Relaxed structures from a DFT study of interstitial H near the interface of Al2O3 on 4H-SiC(0001)

They can include metastable forms and reference structures, such as a clean host or a free molecule. Learned potentials proposed many of the starting structures, and made any amorphous part.

A periodic cell (Al100C150H9O162Si150, charge +1), relaxed in HSE06:
571
Lattice="10.6706 11.0892 0 -11.5242 11.0892 0 0.2194 0.2714 24.2736" pbc="T T T"
C -3.359 11.877 0.13
C 7.74 11.877 0.13
C -0.782 3.073 0.228
C -3.793 3.738 0.219
C -4.623 6.647 0.232
C 0.428 8.198 0.215
C -5.522 9.618 0.188
C 5.576 9.62 0.188
C -1.21 14.16 0.224
C -4.221 14.828 0.218
C -7.253 15.52 0.185
C 3.845 15.517 0.182
C -5.05 17.737 0.232
C 0 19.288 0.212
C 0.047 0.081 0.294
C -7.678 7.506 0.28
C 3.419 7.507 0.278
C -2.427 8.903 0.255
C -8.52 10.47 0.279
C 2.577 10.469 0.279
C -0.38 11.171 0.291
C -6.361 12.598 0.324
C 4.737 12.598 0.323
C -2.855 19.993 0.255
C 2.204 2.328 0.377
C 1.281 5.227 0.372
C -1.647 5.969 0.433
C 1.778 13.415 0.373
C 0.853 16.312 0.363
C -2.075 17.059 0.431
Si -2.5 2.512 0.799
Si -6.369 6.181 0.773
Si 4.729 6.183 0.775
Si -4.213 8.392 0.797
Si 6.885 8.393 0.798
Si -5.051 11.345 0.812
Si 6.048 11.346 0.812
Si -2.928 13.601 0.797
Si 0.45 1.831 0.888
Si -3.376 5.44 0.91
Si 1.695 7.005 0.873
Si -7.187 9.2 0.909
Si 3.911 9.2 0.908
Si -10.233 9.89 0.89
Si 0.864 9.89 0.89
Si -2.107 10.672 0.86
Si 8.991 10.671 0.861
Si 0.022 12.92 0.886
Si 5.171 14.35 0.851
Si -5.927 14.351 0.851
Si -3.803 16.53 0.909
Si 1.267 18.093 0.868
Si 2.625 4.046 1.008
Si -1.193 7.69 0.994
Si -8.044 12.152 0.991
Si 3.054 12.152 0.99
Si 2.198 15.134 1.003
Si -1.62 18.78 0.993
Si -0.4 4.731 1.06
Si -0.828 15.819 1.054
C -2.504 2.514 2.729
C -6.369 6.217 2.709
C 4.728 6.219 2.711
C -4.198 8.431 2.715
C 6.899 8.431 2.717
C -5.063 11.378 2.729
C 6.035 11.378 2.73
C -2.932 13.603 2.728
C 0.484 1.796 2.781
C -3.372 5.463 2.793
C 1.743 6.961 2.778
C -1.223 7.699 2.847
C -7.215 9.197 2.781
C 3.883 9.197 2.781
C -10.191 9.917 2.78
C 0.907 9.918 2.78
C -2.082 10.66 2.757
C 9.015 10.659 2.759
C -8.06 12.14 2.833
C 3.039 12.14 2.833
C 0.057 12.885 2.78
C -5.929 14.352 2.755
C 5.169 14.351 2.755
C 2.183 15.107 2.849
C -3.8 16.553 2.794
C 1.315 18.047 2.775
C -1.651 18.788 2.846
C 2.61 4.019 2.853
C -0.386 4.734 2.889
C -0.813 15.822 2.885
Si -1.235 1.295 3.395
Si -2.108 4.226 3.434
Si -5.086 4.989 3.389
Si 3.04 5.753 3.419
Si -2.944 7.197 3.408
Si -5.919 7.941 3.358
Si 5.179 7.941 3.361
Si -8.918 8.682 3.411
Si 2.18 8.684 3.414
Si -0.804 9.434 3.419
Si -3.788 10.154 3.377
Si 7.31 10.154 3.38
Si -6.761 10.903 3.415
Si 4.338 10.903 3.416
Si -9.776 11.639 3.42
Si 1.322 11.64 3.421
Si -1.662 12.385 3.394
Si -4.639 13.11 3.366
Si 6.459 13.109 3.367
Si -7.619 13.871 3.437
Si 3.479 13.871 3.436
Si -2.535 15.316 3.433
Si -5.514 16.079 3.391
Si 2.613 16.841 3.415
Si -3.371 18.286 3.409
Si -1.232 20.522 3.42
Si 0.904 3.503 3.463
Si 0.055 6.471 3.463
Si 0.477 14.593 3.461
Si -0.373 17.559 3.461
C -1.231 1.294 5.295
C 0.908 3.503 5.337
C -2.094 4.239 5.319
C 3.041 5.738 5.312
C 0.055 6.467 5.338
C -2.942 7.206 5.298
C -5.924 7.943 5.268
C 5.173 7.944 5.273
C 2.186 8.683 5.308
C -0.801 9.434 5.306
C -3.791 10.157 5.277
C 7.306 10.156 5.281
C -6.776 10.9 5.3
C 4.323 10.901 5.303
C -9.769 11.638 5.308
C 1.329 11.64 5.309
C -1.658 12.385 5.294
C -4.647 13.113 5.274
C 6.453 13.112 5.276
C -7.627 13.861 5.319
C 3.472 13.862 5.318
C 0.481 14.593 5.336
C -2.522 15.328 5.318
C -5.509 16.081 5.289
C 5.59 16.08 5.287
C 2.614 16.826 5.308
C -0.374 17.555 5.337
C -3.371 18.294 5.301
C 1.757 19.769 5.304
C -1.23 20.522 5.307
Si 0.477 1.777 5.936
Si 2.617 4.007 5.937
Si -0.381 4.737 5.943
Si -3.371 5.482 5.919
Si -6.35 6.226 5.92
Si 4.748 6.226 5.925
Si 1.761 6.961 5.946
Si -1.233 7.706 5.925
Si -4.223 8.437 5.913
Si 6.874 8.436 5.92
Si -7.203 9.173 5.919
Si 3.896 9.175 5.923
Si 0.907 9.914 5.932
Si -2.089 10.66 5.915
Si 9.009 10.659 5.918
Si -5.069 11.388 5.909
Si 6.03 11.388 5.914
Si -8.059 12.131 5.924
Si 3.04 12.133 5.925
Si 0.049 12.868 5.936
Si -2.949 13.606 5.923
Si 8.151 13.605 5.924
Si -5.916 14.354 5.917
Si 5.184 14.354 5.916
Si 2.191 15.097 5.935
Si -0.809 15.825 5.943
Si -3.8 16.57 5.922
Si 1.334 18.048 5.943
Si -1.662 18.794 5.927
Si 0.479 21.001 5.93
C 0.483 1.775 7.819
C 2.617 4.004 7.822
C -0.378 4.737 7.825
C -3.359 5.49 7.8
C 4.75 6.226 7.817
C 1.761 6.953 7.831
C -1.23 7.709 7.803
C -4.227 8.437 7.801
C 6.871 8.436 7.811
C -7.209 9.175 7.814
C 3.891 9.179 7.822
C 0.912 9.908 7.818
C -2.09 10.66 7.8
C 9.007 10.659 7.805
C -5.081 11.384 7.794
C 6.021 11.385 7.803
C -8.06 12.133 7.808
C 3.04 12.136 7.81
C 0.054 12.867 7.821
C -2.953 13.607 7.812
C 8.149 13.606 7.812
C -5.913 14.359 7.805
C 5.19 14.359 7.805
C 2.192 15.093 7.82
C -0.807 15.824 7.826
C -3.789 16.576 7.804
C 4.323 17.315 7.81
C 1.333 18.039 7.826
C -1.66 18.796 7.805
C 0.483 20.992 7.815
Si -0.811 3.003 8.43
Si -1.656 5.99 8.438
Si -4.637 6.711 8.446
Si 0.475 8.182 8.45
Si -2.521 8.932 8.429
Si 8.578 8.932 8.438
Si -8.487 10.413 8.45
Si -0.375 11.134 8.431
Si -3.388 11.877 8.428
Si 7.716 11.879 8.438
Si -6.349 12.629 8.42
Si 4.753 12.631 8.421
Si -9.33 13.366 8.445
Si 1.767 13.368 8.443
Si -1.243 14.091 8.434
Si -4.213 14.867 8.448
Si 6.895 14.87 8.443
Si -7.197 15.587 8.437
Si 3.905 15.588 8.43
Si -2.085 17.076 8.44
Si 3.038 18.54 8.45
Si 0.047 19.266 8.448
Si -0.8 22.221 8.431
Si 1.332 5.226 8.456
Si 3.467 7.454 8.454
Si -5.503 9.662 8.452
Si 5.598 9.663 8.461
Si 2.613 10.419 8.454
Si 0.904 16.314 8.453
Si -5.063 17.797 8.455
C -0.821 2.991 10.309
C -1.636 6.009 10.311
C -4.63 6.706 10.331
C 0.485 8.174 10.348
C -2.528 8.938 10.306
C 8.572 8.939 10.318
C -0.373 11.121 10.317
C -3.415 11.868 10.32
C 7.693 11.874 10.338
C -6.351 12.643 10.292
C 4.754 12.647 10.298
C -1.26 14.076 10.318
C -7.198 15.581 10.331
C 3.91 15.58 10.325
C -2.066 17.091 10.312
C -5.054 17.789 10.346
C 3.027 18.532 10.348
C 0.055 19.251 10.343
C -0.795 22.206 10.314
C 1.33 5.212 10.362
C 3.458 7.451 10.354
C -5.517 9.653 10.358
C 5.587 9.656 10.374
C -8.49 10.426 10.357
C 2.613 10.439 10.366
C -9.326 13.373 10.356
C 1.77 13.377 10.355
C -4.206 14.888 10.363
C 6.913 14.895 10.355
C 0.904 16.295 10.359
Si 0.475 1.763 10.893
Si 2.626 4.008 10.943
Si -0.406 4.731 10.932
Si 4.763 6.22 10.941
Si -2.11 10.657 10.88
Si 9.001 10.658 10.903
Si 0.045 12.857 10.894
Si -2.984 13.586 10.882
Si 8.138 13.597 10.886
Si -5.907 14.357 10.913
Si 5.219 14.366 10.887
Si 2.206 15.1 10.932
Si -0.832 15.817 10.935
Si 4.34 17.313 10.933
Si 0.478 20.969 10.948
Si -3.307 5.551 11.024
Si 1.753 6.926 10.958
Si -1.241 7.731 10.952
Si -4.227 8.423 10.986
Si 6.878 8.417 10.997
Si -7.225 9.165 10.953
Si 3.877 9.173 10.957
Si 0.908 9.893 10.95
Si -5.13 11.381 10.971
Si 5.979 11.387 10.978
Si -8.036 12.158 10.957
Si 3.064 12.176 10.962
Si -3.73 16.622 11.025
Si 1.326 18.009 10.961
Si -1.667 18.813 10.956
H 0.493 1.716 12.368
H 4.729 6.194 12.433
H 0.077 12.806 12.371
H 4.312 17.28 12.425
O -0.514 4.671 12.515
O -2.057 10.73 12.52
O 9.084 10.737 12.537
O -3.137 13.508 12.54
O -0.933 15.761 12.519
O 2.78 4.03 12.627
O 1.839 6.891 12.624
O -1.358 7.917 12.61
O -4.191 8.288 12.584
O 6.916 8.261 12.596
O -7.356 9.253 12.607
O 3.736 9.273 12.62
O 0.896 9.705 12.603
O -5.365 11.422 12.599
O 5.742 11.44 12.611
O -7.894 12.252 12.636
O 8.032 13.542 12.553
O -5.923 14.291 12.585
O 5.254 14.316 12.566
O 2.381 15.127 12.617
O 1.407 17.954 12.628
O -1.78 18.985 12.613
O 0.451 20.758 12.592
O -3.098 5.719 12.654
O 3.21 12.301 12.651
O -3.481 16.754 12.667
Al -3.002 7.421 13.545
Al -6.863 10.825 13.464
Al 4.229 10.874 13.47
Al 3.709 14.103 13.498
Al 2.065 8.504 13.627
Al -1.018 9.467 13.648
Al -7.507 14.008 13.55
Al -2.231 15.273 13.608
Al -3.393 18.525 13.559
Al -1.714 4.1 13.654
Al 9.169 12.14 13.732
Al -2.034 12.157 13.703
Al 6.525 13.464 13.743
Al 1.573 19.581 13.671
Al -1.347 20.529 13.683
Al -4.646 13.471 13.754
Al 2.557 5.433 13.925
Al 2.107 16.527 13.913
O -0.75 2.622 14.134
O -1.28 13.732 14.077
O 10.496 11.124 14.4
O -0.684 11.153 14.383
O -3.332 3.779 14.587
O -2.423 8.907 14.615
O -8.391 10.143 14.594
O 2.721 10.177 14.604
O -3.602 12.129 14.598
O 7.56 12.124 14.589
O -6.386 13.072 14.639
O 4.733 13.1 14.629
O -3.81 14.883 14.577
O -2.822 20.007 14.616
O 3.935 4.416 14.726
O 2.873 7.115 14.714
O 3.505 15.505 14.714
O 2.431 18.171 14.726
O 0.481 8.907 14.796
O 0.041 19.851 14.778
Al 0.959 10.797 14.881
Al -9.999 11.065 14.889
O -9.485 12.775 14.895
O 1.275 4.559 14.959
O -1.313 5.228 15.044
O 1.439 12.712 14.97
O 0.822 15.619 14.963
Al 0.719 2.809 15.064
O -5.969 10.49 15.14
Al 0.1 13.953 15.054
O -1.756 16.298 15.057
O -3.467 6.818 15.233
O 5.129 10.577 15.186
O -3.878 17.91 15.234
Al -3.101 5.149 15.708
H 2.007 12.889 15.73
Al -3.586 16.225 15.737
Al -4.431 11.193 15.784
Al 6.742 11.194 15.782
Al 0.149 5.49 15.979
Al -0.297 16.589 15.994
Al -7.291 9.629 16.067
Al 3.803 9.647 16.081
Al -2.968 8.386 16.223
Al 4.422 12.421 16.227
Al -6.791 12.477 16.239
Al -3.365 19.472 16.22
Al -7.085 15.493 16.414
Al 4.01 15.468 16.405
Al 2.825 7.187 16.473
Al 2.411 18.255 16.484
O -0.131 2.409 16.642
O 0.955 6.921 16.576
Al 0.344 8.623 16.646
O -10.52 10.69 16.628
O -0.636 13.49 16.627
O 0.547 17.979 16.634
Al -0.054 19.713 16.606
O 0.525 10.694 16.658
O -6.581 8.012 16.825
O 4.512 8.043 16.821
O -8.798 8.89 16.844
O 2.287 8.912 16.846
O 5.779 15.443 16.768
O -5.295 15.478 16.767
O -3.747 10.019 16.894
O 7.377 10.013 16.898
O -5.132 12.485 16.898
O 6.039 12.488 16.905
O -7.64 11.136 17.023
O 3.437 11.164 17.014
O 3.559 13.809 17.04
O -7.474 13.876 17.138
O -1.415 8.457 17.162
O -1.819 19.542 17.158
O -2.203 5.079 17.314
O 3.244 5.559 17.258
O -2.633 16.174 17.322
O 2.822 16.611 17.252
Al 0.234 0.964 17.583
O 0.36 4.729 17.642
Al -0.246 12.072 17.614
O -0.08 15.784 17.641
O -3.822 7.449 17.707
Al -4.696 14.044 17.717
Al 6.452 14.061 17.717
O -4.246 18.543 17.704
Al -1.039 3.583 17.766
Al -1.51 14.681 17.775
Al -9.184 10.447 17.862
Al 1.891 10.458 17.864
O -3.012 13.749 18.141
O 8.124 13.745 18.121
Al -5.482 7.786 18.208
Al 5.619 7.797 18.203
Al 1.896 5.168 18.431
Al -2.467 6.489 18.362
O -9.677 12.192 18.391
O 1.404 12.21 18.359
Al 1.457 16.257 18.414
Al -2.894 17.585 18.367
O 9.648 11.233 18.541
O 0.567 9.06 18.627
O -1.487 11.217 18.552
Al -8.242 13.202 18.58
Al 2.866 13.189 18.557
O 0.151 20.159 18.627
Al -3.976 10.311 18.686
Al 7.13 10.322 18.688
O -5.559 9.485 18.887
O 5.541 9.5 18.88
Al -1.217 9.073 19.002
Al -1.626 20.164 18.989
O -0.438 2.609 19.232
O 2.386 3.558 19.21
O -0.86 13.655 19.197
O 1.967 14.636 19.188
O -8.397 9.988 19.345
O 2.682 10.011 19.346
O -1.286 7.24 19.427
Al -2.401 12.546 19.421
Al 8.73 12.555 19.413
O -5.384 14.562 19.373
O 5.728 14.556 19.365
O -1.71 18.333 19.428
O -5.748 6.466 19.521
O 5.351 6.476 19.517
O -6.927 12.279 19.487
O 4.183 12.278 19.462
O -2.927 9.291 19.624
O 8.185 9.302 19.615
O -4.165 11.897 19.554
O 6.951 11.91 19.551
O 1.7 6.441 19.688
Al -6.791 10.47 19.682
Al 4.299 10.465 19.685
O 1.269 17.517 19.681
O -2.976 5.518 19.762
Al 1.775 8.425 19.848
O -3.403 16.612 19.765
Al 1.35 19.515 19.845
Al -4.633 5.126 19.955
Al -5.06 16.22 19.954
Al 1.025 2.836 20.13
Al 0.601 13.917 20.107
Al 5.49 13.142 20.462
Al -5.625 13.152 20.473
O -7.733 8.123 20.625
O 3.381 8.149 20.608
Al -1.675 6.291 20.93
Al -2.099 17.384 20.932
O -0.902 9.71 20.951
O 1.092 12.449 21.046
O -1.324 20.794 20.955
Al -6.678 6.892 21.073
Al 4.42 6.904 21.071
O -10.004 12.457 21.06
O 0.68 4.181 21.198
O -1.915 12.261 21.21
O 9.193 12.254 21.209
O 0.247 15.258 21.182
Al 1.502 5.813 21.437
Al -2.588 9.187 21.423
Al 8.514 9.191 21.418
O -6.593 10.322 21.444
O 4.505 10.334 21.445
Al 1.076 16.894 21.426
O 1.361 9.087 21.529
Al -0.381 11.356 21.505
Al 10.727 11.351 21.505
O 0.934 20.191 21.528
O 3.419 5.479 21.611
O -7.111 13.648 21.618
O 3.989 13.635 21.608
O 2.993 16.554 21.608
O -0.078 6.844 21.735
O -2.82 7.399 21.722
O -0.499 17.933 21.733
O -3.247 18.492 21.719
O -4.654 5.148 21.788
O -4.326 13.434 21.793
O 6.777 13.431 21.793
O -5.081 16.243 21.788
O -5.373 7.875 21.861
O 5.726 7.884 21.861
O -1.852 4.696 22.015
O -3.835 10.361 21.978
O 7.264 10.364 21.971
O -2.278 15.784 22.012
Al -8.077 9.329 22.055
Al 3.02 9.333 22.057
Al -8.542 12.532 22.148
Al 2.554 12.527 22.141
Al -3.276 12.035 22.392
Al 7.831 12.035 22.389
Al -3.442 3.959 22.527
Al -0.009 8.518 22.544
Al -5.353 9.594 22.498
Al 5.748 9.602 22.497
Al -3.87 15.052 22.526
Al -0.435 19.612 22.539
Al -4.217 6.785 22.58
Al 3.513 15.149 22.626
Al -7.59 15.16 22.631
Al -4.643 17.88 22.579
Al -0.26 4.216 22.744
Al -0.686 15.296 22.736
O -7.569 8.052 23.142
O 3.526 8.051 23.138
O -1.736 9.146 23.129
O -8.34 10.962 23.053
O 2.753 10.959 23.052
O -2.166 20.235 23.13
O 2.606 2.819 23.196
O 1.223 5.264 23.232
O -11.141 11.434 23.155
O -0.042 11.439 23.152
O 2.181 13.901 23.192
O 0.796 16.343 23.222
H -6.166 12.865 23.504
H 4.932 12.863 23.503
H -1.377 6.288 23.618
H -1.804 17.376 23.617
